Relaxed surfaces of MgCaZnP2 (P3m1)

Miller indices refer to the conventional cell with roughly a = 4.1 Å, c = 6.9 Å. A slab's termination, or an adsorbate's site, needn't be the most stable one. Unless it was free, the lattice is the bulk crystal's, which may come from another functional.

A (10-11) slab (5 Ca, 5 Mg, 10 P and 5 Zn atoms), relaxed in r2SCAN+rVV10 with the first 9 atoms held:
25
Lattice="4.1061 0 0 2.0531 7.7204 0 0 0 29.5202" pbc="T T F"
P 2.053 4.028 11.853
Mg 4.106 2.78 12.541
Zn 4.106 0.103 13.823
P 4.106 6.603 14.525
Ca 2.053 4.507 14.772
P 4.106 2.39 15.009
Mg 2.053 1.142 15.698
Zn 4.106 6.185 16.979
P 2.053 4.965 17.681
Zn 4.106 3.338 8.001
P 2.053 2.123 8.235
Ca 4.106 0.021 8.471
P 4.106 5.66 8.551
Mg 2.053 4.51 9.403
Zn 2.053 1.75 10.67
P 4.106 0.512 11.366
Ca 4.106 6.142 11.604
Ca 4.106 2.867 17.93
P 2.053 0.724 18.19
Mg 2.053 7.188 18.932
Zn 2.053 4.457 20.07
P 4.106 3.327 20.834
Ca 2.053 1.265 21.054
P 2.053 6.876 21.465
Mg 4.106 5.582 21.835

A (11-20) slab (6 Ca, 6 Mg, 12 P and 6 Zn atoms), relaxed in r2SCAN+rVV10:
30
Lattice="6.8527 0 0 0 7.112 0 0 0 25.2853" pbc="T T F"
P 0.629 2.456 7.4
Mg 6.771 0.076 7.479
P 4.28 7.07 7.526
Ca 2.586 4.677 7.656
Zn 5.171 2.139 7.931
Ca 2.499 1.199 9.467
P 0.793 5.939 9.474
Zn 5.006 5.98 9.541
P 4.265 3.576 9.622
Mg 6.847 3.581 9.559
P 4.282 0.009 11.617
Mg 6.828 0.01 11.568
P 0.749 2.391 11.638
Zn 5.041 2.369 11.662
Ca 2.532 4.755 11.654
Ca 2.532 1.199 13.631
P 0.749 5.947 13.647
Zn 5.041 5.925 13.623
P 4.282 3.565 13.669
Mg 6.828 3.566 13.717
P 4.265 0.02 15.664
Mg 6.847 0.025 15.726
Zn 5.006 2.424 15.744
P 0.793 2.383 15.811
Ca 2.499 4.755 15.818
Zn 5.171 5.695 17.354
Ca 2.586 1.121 17.63
P 4.28 3.514 17.759
Mg 6.771 3.632 17.806
P 0.629 6.012 17.885

A (0001) slab (2 Ca, 2 Mg, 4 P and 2 Zn atoms), relaxed in r2SCAN+rVV10 with the first 4 atoms held:
10
Lattice="4.1061 0 0 -2.0531 3.556 0 0 0 26.9392" pbc="T T F"
P 0 0 11.817
Zn 2.053 1.185 12.576
Mg 0 0 14.363
P 2.053 1.185 15.153
Mg 0 0 7.584
P 2.053 1.185 8.257
Ca 0 2.371 10.073
Ca 0 2.371 16.914
P 0 0 18.778
Zn 2.053 1.185 19.119

A (10-12) slab (6 Ca, 6 Mg, 12 P and 6 Zn atoms), relaxed in r2SCAN+rVV10 with the first 10 atoms held:
30
Lattice="4.1061 0 0 0 9.8762 0 0 0 28.2439" pbc="T T F"
P 0 3.575 12.445
Mg 2.053 2.173 12.698
Ca 2.053 5.657 12.897
Zn 2.053 9.103 13.057
P 0 7.722 13.332
P 2.053 1.015 14.912
Mg 0 9.489 15.165
Ca 0 3.096 15.364
Zn 0 6.542 15.524
P 2.053 5.161 15.799
P 0 8.761 7.48
Mg 2.053 7.437 7.655
Ca 2.053 0.783 7.925
P 0 2.89 8.403
Zn 2.053 4.045 8.564
P 2.053 6.089 9.845
Mg 0 4.743 10.265
Ca 0 8.238 10.342
Zn 0 1.746 10.598
P 2.053 0.397 10.884
P 0 8.291 17.374
Mg 2.053 6.894 17.696
Ca 2.053 0.506 17.787
Zn 2.053 3.99 17.971
P 0 2.656 18.288
P 2.053 5.752 19.978
Mg 0 4.426 20.053
Zn 0 1.114 20.157
Ca 0 7.931 20.319
P 2.053 0.09 20.66
